Relaxed structures from a DFT study of Zn3N2 (Ia-3)

They can include metastable forms and reference structures, such as a clean host or a free molecule. Learned potentials proposed many of the starting structures, and made any amorphous part.

A crystal (Zn3N2), relaxed in rev-vdW-DF2:
{"group": "Ia-3", "cell": {"a": 9.791}, "sites": [["N", "8b", 0.25, 0.25, 0.25], ["N", "24d", 0, 0.25, 0.4811], ["Zn", "48e", 0.1, 0.1498, 0.6284]]}
